Relaxed crystal structures

ThRe2B2 (Fddd), relaxed in r2SCAN:
{"group": "Fddd", "origin": 2, "cell": {"a": 7.05, "b": 9.155, "c": 9.618}, "sites": [["Th", "8a", 0.125, 0.125, 0.125], ["Re", "16g", 0.125, 0.125, 0.4864], ["B", "16f", 0.125, 0.4284, 0.125]]}

YOs2B2 (Fddd), relaxed in PBEsol:
{"group": "Fddd", "origin": 2, "cell": {"a": 6.687, "b": 8.853, "c": 9.684}, "sites": [["Y", "8a", 0.125, 0.125, 0.125], ["Os", "16g", 0.125, 0.125, 0.4864], ["B", "16f", 0.125, 0.4329, 0.125]]}

Mo2AlB2 (P4/mbm), relaxed in PBEsol:
{"group": "P4/mbm", "cell": {"a": 5.833, "c": 3.145}, "sites": [["Al", "2a", 0, 0, 0], ["Mo", "4h", 0.1743, 0.6743, 0.5], ["B", "4g", 0.3881, 0.8881, 0]]}

MgMo2B2 (P4/mbm), relaxed in PBEsol:
{"group": "P4/mbm", "cell": {"a": 5.967, "c": 3.14}, "sites": [["Mg", "2a", 0, 0, 0], ["Mo", "4h", 0.1681, 0.6681, 0.5], ["B", "4g", 0.3898, 0.8898, 0]]}

ThTc2B2 (Fddd), relaxed in PBEsol:
{"group": "Fddd", "origin": 2, "cell": {"a": 6.949, "b": 9.044, "c": 9.52}, "sites": [["Th", "8a", 0.125, 0.125, 0.125], ["Tc", "16g", 0.125, 0.125, 0.4854], ["B", "16f", 0.125, 0.4308, 0.125]]}
